Relaxed structures from a DFT study of an adatom of F on free-standing monolayer 2H-MoS2

They can include metastable forms and reference structures, such as a clean host or a free molecule. Learned potentials proposed many of the starting structures, and made any amorphous part.

A slab (FMo36S72, charge +2, net moment 1 μB), relaxed in r2SCAN+rVV10:
109
Lattice="19.0338 0 0 -9.5169 16.4837 0 0 0 19" pbc="T T F"
S 0.008 1.847 7.247
S 6.345 1.832 7.249
S 15.854 1.847 7.248
S 4.76 4.578 7.249
S 7.931 4.577 7.249
S 6.345 7.324 7.249
S 9.515 7.323 7.249
S 4.757 10.068 7.25
S 11.103 10.067 7.249
S 6.335 12.805 7.243
S 9.527 12.804 7.244
S -7.914 15.567 7.245
S 4.743 15.568 7.248
S 3.175 1.833 7.253
S 9.517 1.832 7.251
S 12.688 1.832 7.255
S -1.586 4.578 7.254
S 1.59 4.582 7.25
S 11.101 4.577 7.25
S 14.271 4.581 7.251
S -3.174 7.324 7.252
S 0.001 7.325 7.251
S 3.174 7.325 7.25
S 12.687 7.324 7.25
S -4.76 10.072 7.251
S -1.586 10.073 7.252
S 1.587 10.073 7.252
S 7.93 10.07 7.252
S -6.344 12.82 7.252
S -3.172 12.822 7.251
S 0.001 12.822 7.252
S 3.172 12.821 7.253
S -4.753 15.57 7.25
S -1.585 15.569 7.251
S 1.582 15.569 7.252
S 7.931 15.568 7.286
Mo 0.053 0.029 8.81
Mo 6.347 0.002 8.805
Mo 9.515 0.002 8.806
Mo 15.812 0.029 8.811
Mo -1.585 2.747 8.81
Mo 4.762 2.749 8.805
Mo 7.931 2.747 8.804
Mo 11.1 2.748 8.807
Mo 1.591 2.757 8.809
Mo 14.272 2.756 8.811
Mo 0.003 5.495 8.806
Mo 3.176 5.495 8.804
Mo 6.345 5.493 8.803
Mo 9.515 5.493 8.804
Mo 12.685 5.494 8.806
Mo 15.858 5.494 8.807
Mo -1.587 8.24 8.804
Mo 1.588 8.241 8.805
Mo 4.76 8.239 8.804
Mo 7.93 8.237 8.804
Mo 11.101 8.237 8.804
Mo 14.273 8.24 8.805
Mo -3.174 10.989 8.804
Mo 0.001 10.99 8.805
Mo 3.174 10.987 8.806
Mo 6.338 10.981 8.807
Mo 9.523 10.98 8.807
Mo 12.687 10.986 8.805
Mo -7.931 13.736 8.806
Mo -4.757 13.738 8.805
Mo -1.586 13.738 8.806
Mo 1.586 13.738 8.807
Mo 4.76 13.736 8.807
Mo 7.931 13.675 8.807
Mo -6.335 16.482 8.808
Mo 3.164 16.481 8.811
S 7.933 15.563 10.168
S 3.181 1.835 10.362
S 6.346 1.833 10.359
S 9.514 1.833 10.36
S 12.682 1.835 10.364
S 0.012 1.857 10.371
S 15.852 1.855 10.372
S -1.586 4.581 10.361
S 1.592 4.587 10.362
S 4.761 4.579 10.359
S 7.93 4.578 10.358
S 11.099 4.579 10.36
S 14.27 4.586 10.364
S -3.174 7.326 10.359
S 0 7.326 10.359
S 3.174 7.325 10.358
S 6.345 7.322 10.358
S 9.515 7.322 10.358
S 12.686 7.325 10.359
S -4.76 10.073 10.358
S -1.586 10.073 10.357
S 1.587 10.073 10.359
S 4.755 10.066 10.362
S 7.931 10.064 10.361
S 11.106 10.064 10.361
S -6.343 12.819 10.359
S -3.172 12.821 10.359
S 0 12.821 10.359
S 3.172 12.819 10.36
S 6.331 12.799 10.368
S 9.532 12.799 10.368
S -7.903 15.563 10.37
S -4.749 15.568 10.362
S -1.587 15.569 10.36
S 1.578 15.567 10.364
S 4.736 15.563 10.371
F 7.937 15.553 11.757

A slab (FMo36S72, charge +1), relaxed in r2SCAN+rVV10:
109
Lattice="19.0338 0 0 -9.5169 16.4837 0 0 0 19" pbc="T T F"
S 0.009 1.849 7.244
S 3.177 1.834 7.249
S 6.347 1.834 7.244
S 9.516 1.833 7.246
S 15.854 1.849 7.246
S 1.591 4.585 7.247
S 4.762 4.579 7.244
S 7.931 4.578 7.244
S 11.101 4.578 7.246
S 14.27 4.584 7.248
S -3.173 7.326 7.246
S 0.001 7.327 7.246
S 3.173 7.326 7.245
S 6.346 7.323 7.244
S 9.516 7.322 7.245
S 12.688 7.325 7.246
S -4.758 10.072 7.246
S -1.586 10.073 7.246
S 1.586 10.073 7.246
S 4.755 10.067 7.246
S 7.931 10.068 7.249
S 11.106 10.065 7.246
S -6.341 12.818 7.248
S -3.17 12.82 7.246
S 0 12.821 7.247
S 3.169 12.82 7.25
S 6.334 12.804 7.242
S 9.529 12.803 7.242
S -7.912 15.566 7.242
S -4.751 15.569 7.246
S -1.585 15.569 7.246
S 1.58 15.569 7.248
S 4.741 15.568 7.246
S 12.686 1.834 7.252
S -1.586 4.582 7.25
S 7.931 15.568 7.278
Mo 0.051 0.029 8.805
Mo 6.348 0.003 8.802
Mo 9.514 0.002 8.804
Mo 15.814 0.029 8.808
Mo -1.585 2.75 8.807
Mo 4.764 2.75 8.803
Mo 7.931 2.748 8.802
Mo 11.099 2.749 8.805
Mo 1.591 2.759 8.806
Mo 14.272 2.759 8.808
Mo -3.175 5.497 8.805
Mo 0.003 5.497 8.804
Mo 3.177 5.496 8.802
Mo 6.346 5.494 8.801
Mo 9.516 5.493 8.802
Mo 12.685 5.496 8.804
Mo -4.76 8.241 8.803
Mo -1.586 8.241 8.803
Mo 1.587 8.242 8.803
Mo 4.76 8.238 8.802
Mo 7.931 8.236 8.803
Mo 11.102 8.237 8.803
Mo -3.173 10.989 8.803
Mo 0 10.989 8.803
Mo 3.172 10.986 8.804
Mo 6.337 10.98 8.805
Mo 9.525 10.979 8.805
Mo 12.689 10.985 8.803
Mo -7.928 13.735 8.804
Mo -4.754 13.737 8.803
Mo -1.586 13.737 8.803
Mo 1.583 13.738 8.805
Mo 4.757 13.735 8.805
Mo 7.932 13.678 8.804
Mo -6.333 16.482 8.805
Mo 3.162 16.482 8.808
S 7.934 15.565 10.162
S 3.182 1.836 10.361
S 6.348 1.834 10.36
S 9.514 1.833 10.361
S 12.681 1.836 10.363
S 0.013 1.858 10.367
S 15.852 1.858 10.369
S -1.586 4.585 10.36
S 1.593 4.59 10.361
S 4.763 4.58 10.359
S 7.931 4.578 10.359
S 11.099 4.58 10.361
S 14.269 4.589 10.363
S -3.173 7.328 10.361
S 0 7.328 10.36
S 3.174 7.326 10.359
S 6.345 7.322 10.359
S 9.516 7.322 10.36
S 12.688 7.326 10.36
S -4.758 10.072 10.36
S -1.586 10.073 10.359
S 1.585 10.072 10.36
S 4.753 10.064 10.362
S 7.931 10.063 10.36
S 11.108 10.063 10.361
S -6.34 12.817 10.359
S -3.171 12.82 10.36
S -0.001 12.82 10.361
S 3.169 12.818 10.36
S 6.33 12.798 10.366
S 9.534 12.798 10.366
S -7.901 15.563 10.366
S -4.747 15.567 10.361
S -1.586 15.569 10.36
S 1.575 15.568 10.363
S 4.733 15.563 10.367
F 7.94 15.559 11.758

A slab (FMo36S72, net moment 1 μB), relaxed in r2SCAN+rVV10:
109
Lattice="19.0338 0 0 -9.5169 16.4837 0 0 0 19" pbc="T T F"
S -0.006 1.833 7.122
S 3.163 1.835 7.114
S 6.337 1.836 7.109
S 9.51 1.835 7.107
S 12.683 1.835 7.109
S 15.856 1.837 7.112
S -1.59 4.58 7.116
S 1.58 4.581 7.117
S 4.751 4.583 7.112
S 7.923 4.583 7.109
S 11.096 4.583 7.107
S 14.27 4.584 7.109
S -3.176 7.329 7.111
S -0.004 7.328 7.114
S 3.167 7.329 7.115
S 6.338 7.331 7.112
S 9.51 7.331 7.109
S 12.684 7.33 7.108
S -4.762 10.076 7.109
S -1.59 10.075 7.111
S 1.582 10.076 7.114
S 4.754 10.078 7.117
S 7.923 10.079 7.114
S 11.099 10.076 7.109
S -6.35 12.824 7.111
S -3.177 12.823 7.109
S -0.004 12.822 7.111
S 3.169 12.824 7.116
S 6.34 12.825 7.122
S 9.512 12.825 7.115
S -7.937 15.57 7.115
S -4.763 15.57 7.109
S -1.592 15.57 7.108
S 1.579 15.57 7.109
S 4.751 15.57 7.112
S 7.929 15.569 7.119
Mo 0.001 -0.001 8.682
Mo 3.171 0.001 8.667
Mo 6.34 0.003 8.664
Mo 9.51 0.004 8.664
Mo 12.678 0.004 8.665
Mo 15.848 0.008 8.663
Mo 1.58 2.751 8.675
Mo 4.753 2.751 8.667
Mo 7.924 2.751 8.664
Mo 11.095 2.752 8.663
Mo 14.266 2.755 8.665
Mo 17.441 2.75 8.675
Mo -0.005 5.498 8.672
Mo 3.167 5.498 8.671
Mo 6.339 5.498 8.667
Mo 9.51 5.498 8.664
Mo 12.683 5.499 8.664
Mo 15.855 5.498 8.668
Mo -1.591 8.245 8.668
Mo 1.581 8.245 8.671
Mo 4.753 8.245 8.671
Mo 7.925 8.245 8.667
Mo 11.098 8.245 8.664
Mo 14.27 8.245 8.665
Mo -3.177 10.992 8.666
Mo -0.005 10.992 8.668
Mo 3.167 10.992 8.672
Mo 6.338 10.993 8.675
Mo 9.515 10.989 8.667
Mo 12.686 10.991 8.666
Mo -7.933 13.738 8.67
Mo -4.762 13.739 8.666
Mo -1.591 13.739 8.665
Mo 1.58 13.74 8.668
Mo 4.752 13.741 8.675
Mo 7.932 13.736 8.682
S -0.006 1.84 10.235
S 3.17 1.833 10.226
S 6.34 1.834 10.221
S 9.51 1.836 10.219
S 12.679 1.837 10.22
S 15.848 1.843 10.226
S -1.594 4.584 10.227
S 1.581 4.584 10.228
S 4.754 4.581 10.224
S 7.926 4.582 10.221
S 11.096 4.583 10.219
S 14.266 4.585 10.222
S -3.179 7.33 10.223
S -0.006 7.33 10.226
S 3.167 7.329 10.227
S 6.34 7.328 10.224
S 9.512 7.329 10.221
S 12.683 7.329 10.22
S -4.763 10.076 10.221
S -1.592 10.077 10.223
S 1.579 10.077 10.226
S 4.752 10.075 10.228
S 7.929 10.075 10.226
S 11.101 10.073 10.222
S -6.346 12.821 10.224
S -3.176 12.823 10.221
S -0.007 12.824 10.223
S 3.164 12.825 10.227
S 6.334 12.821 10.235
S 9.522 12.81 10.227
S -7.919 15.569 10.228
S -4.759 15.57 10.222
S -1.592 15.572 10.22
S 1.576 15.573 10.222
S 4.741 15.573 10.226
S 7.952 15.556 10.205
F 8.546 15.211 11.893

A slab (FMo36S72, charge -1), relaxed in r2SCAN+rVV10:
109
Lattice="19.0338 0 0 -9.5169 16.4837 0 0 0 19" pbc="T T F"
S 0.001 1.829 7.109
S 3.167 1.835 7.101
S 6.343 1.83 7.106
S 9.517 1.829 7.108
S 12.692 1.83 7.106
S 15.868 1.835 7.102
S -1.583 4.579 7.11
S 1.585 4.579 7.11
S 4.757 4.58 7.107
S 7.93 4.579 7.108
S 11.105 4.579 7.108
S 14.278 4.58 7.108
S -3.171 7.327 7.111
S 0 7.327 7.112
S 3.171 7.327 7.111
S 6.342 7.327 7.108
S 9.517 7.328 7.107
S 12.692 7.327 7.108
S -4.758 10.075 7.112
S -1.586 10.073 7.113
S 1.586 10.073 7.113
S 4.757 10.075 7.112
S 7.925 10.076 7.102
S 11.109 10.076 7.103
S -6.347 12.821 7.111
S -3.173 12.818 7.111
S 0 12.818 7.111
S 3.173 12.818 7.111
S 6.347 12.821 7.11
S 9.517 12.83 7.102
S -7.939 15.562 7.1
S -4.758 15.56 7.102
S -1.586 15.564 7.108
S 1.586 15.564 7.108
S 4.759 15.561 7.102
S 7.939 15.563 7.101
Mo 9.516 10.998 8.646
Mo -6.353 16.479 8.645
Mo 6.353 16.479 8.645
Mo -1.583 2.746 8.664
Mo 1.585 2.745 8.663
Mo 4.755 2.746 8.659
Mo 7.93 2.746 8.662
Mo 11.105 2.746 8.662
Mo 14.279 2.746 8.659
Mo -3.17 5.495 8.665
Mo 0.001 5.495 8.666
Mo 3.172 5.494 8.665
Mo 6.343 5.495 8.663
Mo 9.517 5.495 8.662
Mo 12.691 5.495 8.663
Mo -4.757 8.243 8.666
Mo -1.585 8.242 8.668
Mo 1.586 8.242 8.668
Mo 4.758 8.242 8.666
Mo 7.93 8.245 8.66
Mo 11.104 8.245 8.66
Mo -6.345 10.991 8.665
Mo -3.172 10.988 8.668
Mo 0 10.988 8.668
Mo 3.172 10.988 8.668
Mo 6.345 10.992 8.665
Mo -4.761 13.734 8.665
Mo -1.587 13.734 8.666
Mo 1.587 13.734 8.666
Mo 4.761 13.735 8.665
Mo 7.939 13.742 8.669
Mo 11.095 13.741 8.669
Mo -3.175 16.481 8.659
Mo 0 16.481 8.663
Mo 3.175 16.481 8.66
Mo 9.517 16.475 8.667
S 0.001 1.824 10.222
S 3.167 1.819 10.213
S 6.34 1.829 10.214
S 9.517 1.83 10.217
S 12.694 1.829 10.214
S 15.868 1.82 10.213
S -1.585 4.576 10.221
S 1.586 4.575 10.22
S 4.757 4.575 10.218
S 7.931 4.578 10.217
S 11.104 4.579 10.217
S 14.277 4.575 10.218
S -3.173 7.325 10.222
S 0 7.325 10.223
S 3.173 7.325 10.221
S 6.347 7.328 10.219
S 9.517 7.33 10.215
S 12.687 7.329 10.219
S -4.761 10.075 10.222
S -1.586 10.073 10.224
S 1.586 10.073 10.224
S 4.761 10.075 10.222
S 7.938 10.084 10.215
S 11.095 10.084 10.215
S -6.352 12.824 10.222
S -3.175 12.821 10.222
S 0 12.821 10.222
S 3.176 12.821 10.222
S 6.352 12.824 10.223
S 9.517 12.836 10.234
S -7.942 15.562 10.231
S -4.772 15.569 10.213
S -1.59 15.568 10.218
S 1.59 15.568 10.219
S 4.772 15.569 10.213
S 7.943 15.561 10.231
F 9.52 14.648 11.9

A slab (FMo36S72, charge -1), relaxed in HSE06:
109
Lattice="18.902 0 0 -9.451 16.3696 0 0 0 19" pbc="T T F"
S 0 1.816 7.112
S 3.145 1.822 7.104
S 6.299 1.817 7.11
S 9.451 1.817 7.112
S 12.603 1.817 7.11
S 15.757 1.822 7.104
S -1.573 4.548 7.113
S 1.573 4.548 7.113
S 4.724 4.549 7.111
S 7.875 4.548 7.112
S 11.027 4.548 7.112
S 14.179 4.549 7.111
S -3.149 7.277 7.115
S 0 7.277 7.116
S 3.149 7.277 7.115
S 6.298 7.277 7.112
S 9.451 7.278 7.111
S 12.604 7.277 7.112
S -4.724 10.006 7.115
S -1.575 10.004 7.117
S 1.575 10.004 7.117
S 4.724 10.006 7.115
S 7.87 10.007 7.106
S 11.032 10.007 7.106
S -6.303 12.733 7.114
S -3.151 12.73 7.115
S 0 12.73 7.116
S 3.151 12.73 7.115
S 6.303 12.733 7.114
S 9.451 12.742 7.105
S -7.885 15.454 7.104
S -4.725 15.453 7.105
S -1.575 15.457 7.113
S 1.575 15.457 7.113
S 4.725 15.453 7.105
S 7.885 15.455 7.104
Mo 9.451 10.923 8.642
Mo -6.309 16.365 8.64
Mo 6.309 16.365 8.64
Mo -1.573 2.727 8.658
Mo 1.573 2.727 8.658
Mo 4.722 2.727 8.654
Mo 7.875 2.727 8.658
Mo 11.028 2.727 8.657
Mo 14.18 2.727 8.654
Mo -3.149 5.457 8.66
Mo 0 5.457 8.661
Mo 3.149 5.457 8.66
Mo 6.299 5.457 8.659
Mo 9.451 5.458 8.658
Mo 12.603 5.458 8.659
Mo -4.725 8.186 8.661
Mo -1.575 8.185 8.663
Mo 1.575 8.185 8.663
Mo 4.725 8.186 8.661
Mo 7.875 8.188 8.656
Mo 11.026 8.189 8.656
Mo -6.301 10.916 8.66
Mo -3.15 10.913 8.663
Mo 0 10.912 8.664
Mo 3.15 10.913 8.664
Mo 6.301 10.916 8.66
Mo -4.728 13.64 8.66
Mo -1.576 13.64 8.662
Mo 1.576 13.64 8.662
Mo 4.728 13.64 8.66
Mo 7.884 13.646 8.664
Mo 11.018 13.646 8.664
Mo -3.153 16.367 8.655
Mo 0 16.367 8.66
Mo 3.153 16.367 8.655
Mo 9.451 16.36 8.663
S 0 1.812 10.207
S 3.145 1.807 10.2
S 6.296 1.816 10.202
S 9.451 1.818 10.205
S 12.606 1.817 10.202
S 15.758 1.807 10.2
S -1.574 4.544 10.207
S 1.575 4.544 10.207
S 4.724 4.543 10.205
S 7.875 4.547 10.205
S 11.027 4.547 10.205
S 14.178 4.544 10.205
S -3.151 7.275 10.209
S 0 7.274 10.21
S 3.151 7.274 10.209
S 6.303 7.278 10.206
S 9.451 7.28 10.202
S 12.599 7.278 10.206
S -4.729 10.006 10.209
S -1.576 10.003 10.211
S 1.575 10.003 10.211
S 4.728 10.006 10.209
S 7.884 10.015 10.202
S 11.018 10.015 10.201
S -6.307 12.736 10.209
S -3.154 12.733 10.209
S 0 12.733 10.21
S 3.154 12.733 10.209
S 6.307 12.736 10.209
S 9.451 12.746 10.22
S -7.887 15.454 10.218
S -4.74 15.462 10.2
S -1.579 15.461 10.206
S 1.579 15.461 10.206
S 4.74 15.462 10.201
S 7.888 15.454 10.218
F 9.451 14.558 11.896

A slab (FMo36S72, charge -2, net moment 1 μB), relaxed in r2SCAN+rVV10:
109
Lattice="19.0338 0 0 -9.5169 16.4837 0 0 0 19" pbc="T T F"
S 0 1.827 7.075
S 3.166 1.831 7.068
S 6.343 1.83 7.069
S 9.517 1.83 7.071
S 12.693 1.829 7.07
S 15.869 1.832 7.067
S -1.583 4.576 7.077
S 1.585 4.578 7.076
S 4.755 4.58 7.072
S 7.93 4.578 7.071
S 11.106 4.58 7.071
S 14.278 4.58 7.072
S -3.169 7.327 7.077
S 0 7.326 7.078
S 3.171 7.326 7.077
S 6.344 7.329 7.072
S 9.517 7.33 7.07
S 12.692 7.327 7.072
S -4.758 10.076 7.076
S -1.585 10.072 7.078
S 1.587 10.073 7.079
S 4.758 10.076 7.076
S 7.927 10.078 7.067
S 11.108 10.079 7.067
S -6.348 12.822 7.075
S -3.173 12.819 7.076
S 0 12.819 7.077
S 3.175 12.818 7.076
S 6.35 12.823 7.076
S 9.517 12.831 7.067
S -7.939 15.563 7.067
S -4.761 15.561 7.067
S -1.587 15.564 7.072
S 1.589 15.565 7.073
S 4.761 15.562 7.067
S 7.94 15.562 7.067
Mo -1.583 2.743 8.627
Mo 1.583 2.744 8.627
Mo 4.755 2.744 8.621
Mo 7.929 2.746 8.622
Mo 11.105 2.746 8.622
Mo 14.281 2.745 8.622
Mo -3.171 5.493 8.628
Mo 0.001 5.494 8.63
Mo 3.171 5.493 8.628
Mo 6.343 5.495 8.624
Mo 9.517 5.496 8.622
Mo 12.691 5.495 8.624
Mo -4.759 8.243 8.628
Mo -1.586 8.242 8.631
Mo 1.586 8.241 8.631
Mo 4.759 8.244 8.628
Mo 7.931 8.247 8.621
Mo 11.105 8.247 8.621
Mo -6.346 10.993 8.627
Mo -3.172 10.99 8.63
Mo 0 10.989 8.631
Mo 3.174 10.989 8.63
Mo 6.347 10.991 8.627
Mo 9.516 11.001 8.611
Mo -4.762 13.734 8.627
Mo -1.587 13.735 8.628
Mo 1.588 13.735 8.628
Mo 4.762 13.737 8.627
Mo 7.942 13.742 8.633
Mo 11.094 13.742 8.633
Mo -6.355 16.477 8.611
Mo -3.176 16.482 8.621
Mo 0.001 16.482 8.625
Mo 3.177 16.48 8.622
Mo 6.355 16.477 8.611
Mo 9.518 16.472 8.633
S 0 1.823 10.184
S 3.167 1.819 10.174
S 6.342 1.829 10.174
S 9.516 1.832 10.175
S 12.694 1.828 10.174
S 15.868 1.82 10.175
S -1.585 4.573 10.181
S 1.587 4.575 10.182
S 4.757 4.575 10.178
S 7.931 4.578 10.175
S 11.104 4.579 10.175
S 14.276 4.575 10.178
S -3.173 7.325 10.182
S 0 7.325 10.185
S 3.174 7.324 10.182
S 6.349 7.329 10.178
S 9.517 7.331 10.173
S 12.687 7.327 10.178
S -4.762 10.076 10.181
S -1.587 10.073 10.185
S 1.588 10.074 10.184
S 4.762 10.076 10.182
S 7.939 10.083 10.176
S 11.096 10.084 10.175
S -6.352 12.824 10.184
S -3.175 12.823 10.182
S 0 12.823 10.182
S 3.177 12.821 10.182
S 6.353 12.825 10.183
S 9.517 12.835 10.196
S -7.943 15.56 10.196
S -4.772 15.569 10.174
S -1.59 15.568 10.178
S 1.591 15.569 10.178
S 4.771 15.569 10.176
S 7.944 15.56 10.195
F 9.522 14.652 11.933

A slab (FMo36S72, charge +1), relaxed in HSE06:
109
Lattice="18.902 0 0 -9.451 16.3696 0 0 0 19" pbc="T T F"
S 0.016 1.831 7.257
S 3.16 1.817 7.26
S 6.309 1.817 7.252
S 9.456 1.817 7.253
S 12.604 1.817 7.261
S 15.748 1.831 7.257
S -1.569 4.545 7.26
S 1.586 4.549 7.255
S 4.734 4.544 7.252
S 7.882 4.543 7.252
S 11.03 4.544 7.253
S 14.179 4.549 7.256
S -3.145 7.272 7.253
S 0.007 7.272 7.253
S 3.157 7.271 7.253
S 6.308 7.269 7.252
S 9.456 7.269 7.253
S 12.607 7.271 7.253
S -4.719 9.999 7.253
S -1.569 10 7.253
S 1.582 9.999 7.253
S 4.729 9.994 7.255
S 7.882 9.996 7.26
S 11.035 9.993 7.255
S -6.293 12.728 7.259
S -3.143 12.729 7.253
S 0.006 12.729 7.253
S 3.156 12.728 7.26
S 6.298 12.712 7.257
S 9.466 12.712 7.256
S -7.851 15.457 7.256
S -4.712 15.458 7.255
S -1.569 15.457 7.253
S 1.575 15.458 7.256
S 4.714 15.457 7.257
S 7.882 15.457 7.306
Mo 0.06 0.027 8.815
Mo 6.311 -0.001 8.802
Mo 9.454 -0.001 8.803
Mo 15.704 0.027 8.816
Mo -1.569 2.726 8.81
Mo 1.586 2.737 8.808
Mo 4.737 2.727 8.803
Mo 7.882 2.726 8.801
Mo 11.028 2.727 8.804
Mo 14.178 2.737 8.809
Mo -3.147 5.456 8.804
Mo 0.009 5.456 8.804
Mo 3.16 5.455 8.802
Mo 6.308 5.452 8.801
Mo 9.456 5.452 8.801
Mo 12.604 5.455 8.803
Mo -4.719 8.181 8.802
Mo -1.569 8.181 8.801
Mo 1.582 8.181 8.802
Mo 4.732 8.177 8.802
Mo 7.882 8.176 8.803
Mo 11.032 8.177 8.802
Mo -6.293 10.905 8.804
Mo -3.144 10.91 8.801
Mo 0.006 10.91 8.801
Mo 3.156 10.905 8.804
Mo 6.298 10.899 8.808
Mo 9.466 10.899 8.808
Mo -7.868 13.637 8.809
Mo -4.715 13.639 8.804
Mo -1.569 13.638 8.802
Mo 1.577 13.639 8.804
Mo 4.731 13.637 8.81
Mo 7.882 13.576 8.815
Mo -6.281 16.364 8.808
Mo 3.144 16.364 8.809
S 7.883 15.456 10.171
S 7.882 4.544 10.35
S -1.569 10 10.349
S 0.02 1.845 10.364
S 3.168 1.821 10.354
S 6.311 1.817 10.351
S 9.453 1.818 10.352
S 12.597 1.821 10.355
S 15.744 1.846 10.365
S 4.736 4.546 10.351
S 11.028 4.546 10.352
S -1.569 4.551 10.353
S 1.588 4.556 10.355
S 14.176 4.556 10.355
S -3.144 7.275 10.351
S 0.006 7.275 10.351
S 3.157 7.272 10.351
S 6.307 7.267 10.351
S 9.457 7.267 10.351
S 12.607 7.272 10.351
S -4.717 9.999 10.351
S 1.579 9.998 10.351
S 4.724 9.988 10.355
S 7.882 9.987 10.354
S 11.04 9.988 10.354
S -6.288 12.725 10.352
S -3.142 12.727 10.351
S 0.004 12.727 10.351
S 3.15 12.724 10.353
S 6.288 12.701 10.364
S 9.477 12.701 10.364
S -7.836 15.453 10.364
S -4.705 15.456 10.354
S -1.569 15.457 10.351
S 1.567 15.456 10.355
S 4.698 15.453 10.365
F 7.886 15.454 11.748

A slab (FMo36S72, net moment 1 μB), relaxed in HSE06:
109
Lattice="18.902 0 0 -9.451 16.3696 0 0 0 19" pbc="T T F"
S 0 1.828 7.129
S 3.15 1.829 7.126
S 6.3 1.825 7.125
S 9.451 1.825 7.125
S 12.602 1.825 7.125
S 15.753 1.829 7.126
S -1.574 4.558 7.125
S 1.575 4.558 7.126
S 4.724 4.556 7.124
S 7.875 4.554 7.123
S 11.027 4.554 7.122
S 14.178 4.557 7.124
S -3.15 7.287 7.127
S 0 7.287 7.127
S 3.15 7.287 7.127
S 6.298 7.284 7.125
S 9.451 7.284 7.124
S 12.604 7.284 7.125
S -4.727 10.016 7.134
S -1.576 10.016 7.131
S 1.576 10.016 7.131
S 4.727 10.016 7.134
S 7.873 10.012 7.129
S 11.029 10.012 7.129
S -6.305 12.743 7.144
S -3.153 12.742 7.135
S 0 12.742 7.132
S 3.153 12.742 7.135
S 6.305 12.743 7.144
S 9.451 12.748 7.148
S -7.878 15.468 7.137
S -4.727 15.466 7.133
S -1.576 15.467 7.129
S 1.576 15.467 7.129
S 4.727 15.466 7.133
S 7.878 15.468 7.137
Mo 0 0.014 8.682
Mo 3.151 0.015 8.678
Mo 6.301 0.009 8.677
Mo 9.451 0.009 8.675
Mo 12.601 0.009 8.676
Mo 15.751 0.015 8.678
Mo -1.575 2.74 8.675
Mo 1.576 2.74 8.675
Mo 4.726 2.739 8.672
Mo 7.876 2.737 8.671
Mo 11.026 2.737 8.671
Mo 14.176 2.739 8.672
Mo -3.15 5.467 8.673
Mo 0 5.468 8.674
Mo 3.15 5.467 8.673
Mo 6.3 5.464 8.671
Mo 9.451 5.463 8.67
Mo 12.602 5.464 8.671
Mo -4.725 8.193 8.676
Mo -1.575 8.195 8.676
Mo 1.575 8.195 8.676
Mo 4.726 8.193 8.676
Mo 7.874 8.189 8.673
Mo 11.029 8.189 8.673
Mo -6.301 10.921 8.686
Mo -3.15 10.923 8.681
Mo 0 10.923 8.679
Mo 3.15 10.922 8.681
Mo 6.302 10.921 8.686
Mo 9.451 10.91 8.672
Mo -7.876 13.66 8.701
Mo -4.726 13.65 8.686
Mo -1.575 13.651 8.68
Mo 1.575 13.651 8.68
Mo 4.726 13.65 8.686
Mo 7.876 13.66 8.701
S 0 1.836 10.225
S 3.152 1.835 10.223
S 6.301 1.83 10.221
S 9.451 1.829 10.22
S 12.601 1.83 10.221
S 15.75 1.835 10.223
S -1.575 4.559 10.221
S 1.576 4.559 10.221
S 4.726 4.557 10.22
S 7.876 4.555 10.218
S 11.026 4.555 10.218
S 14.176 4.557 10.22
S -3.15 7.283 10.223
S 0 7.285 10.223
S 3.15 7.283 10.223
S 6.3 7.28 10.221
S 9.451 7.279 10.219
S 12.602 7.28 10.221
S -4.723 10.009 10.228
S -1.574 10.012 10.227
S 1.575 10.012 10.227
S 4.724 10.009 10.228
S 7.872 10 10.227
S 11.03 10 10.227
S -6.292 12.736 10.239
S -3.147 12.741 10.23
S 0 12.742 10.227
S 3.148 12.741 10.23
S 6.293 12.736 10.239
S 9.451 12.773 10.225
S -7.868 15.49 10.232
S -4.724 15.475 10.228
S -1.575 15.472 10.225
S 1.575 15.472 10.225
S 4.725 15.475 10.228
S 7.868 15.491 10.232
F 9.448 13.469 11.878
